Relaxed surfaces of Sc3Al (P63/mmc)

Miller indices refer to the conventional cell with roughly a = 6.3 Å, c = 5.1 Å. A slab's termination, or an adsorbate's site, needn't be the most stable one. Unless it was free, the lattice is the bulk crystal's, which may come from another functional.

A (0001) slab (5 Al and 15 Sc atoms, net moment 10.2 μB), relaxed in r2SCAN:
20
Lattice="6.301 0 0 -3.1505 5.4568 0 0 0 25.0509" pbc="T T F"
Sc 0 1.839 7.461
Sc -1.558 4.538 7.461
Sc 1.558 4.538 7.461
Al 3.15 1.819 7.588
Sc 1.612 0.93 9.986
Sc 4.689 0.93 9.986
Al 0 3.638 9.967
Sc 3.15 3.596 9.986
Al 3.15 1.819 12.525
Sc 0 1.878 12.525
Sc -1.524 4.518 12.525
Sc 1.524 4.518 12.525
Sc 1.612 0.93 15.065
Sc 4.689 0.93 15.065
Al 0 3.638 15.084
Sc 3.15 3.596 15.065
Al 3.15 1.819 17.463
Sc 0 1.839 17.589
Sc -1.558 4.538 17.589
Sc 1.558 4.538 17.589

A (0001) slab with Sc8 beyond the crystal's formula (3 Al and 17 Sc atoms, net moment 3.9 μB), relaxed in r2SCAN:
20
Lattice="6.301 0 0 -3.1505 5.4568 0 0 0 25.0509" pbc="T T F"
Sc 3.15 1.819 7.193
Sc 0 1.836 7.423
Sc -1.56 4.539 7.423
Sc 1.56 4.539 7.423
Sc 1.62 0.935 9.99
Sc 4.681 0.935 9.99
Al 0 3.638 9.984
Sc 3.15 3.586 9.99
Al 3.15 1.819 12.525
Sc 0 1.877 12.525
Sc -1.525 4.519 12.525
Sc 1.525 4.519 12.525
Sc 1.62 0.935 15.06
Sc 4.681 0.935 15.06
Al 0 3.638 15.067
Sc 3.15 3.586 15.06
Sc 0 1.836 17.628
Sc -1.56 4.539 17.628
Sc 1.56 4.539 17.628
Sc 3.15 1.819 17.858

A (0001) slab with Al3Sc beyond the crystal's formula (7 Al and 13 Sc atoms, net moment 5.5 μB), relaxed in r2SCAN:
20
Lattice="6.301 0 0 -3.1505 5.4568 0 0 0 25.0509" pbc="T T F"
Sc 0.013 1.856 7.472
Sc -1.537 4.54 7.472
Al 3.113 1.797 7.624
Al 1.419 4.457 7.649
Sc 4.722 0.936 9.959
Al 0.004 3.64 9.988
Sc 3.171 3.622 9.959
Sc 1.654 0.955 10.062
Al 3.19 1.842 12.525
Sc 0.004 1.893 12.525
Sc -1.509 4.514 12.525
Sc 1.553 4.534 12.525
Sc 1.654 0.955 14.989
Sc 4.722 0.936 15.092
Al 0.004 3.64 15.063
Sc 3.171 3.622 15.092
Al 3.113 1.797 17.426
Al 1.419 4.457 17.402
Sc 0.013 1.856 17.579
Sc -1.537 4.54 17.579
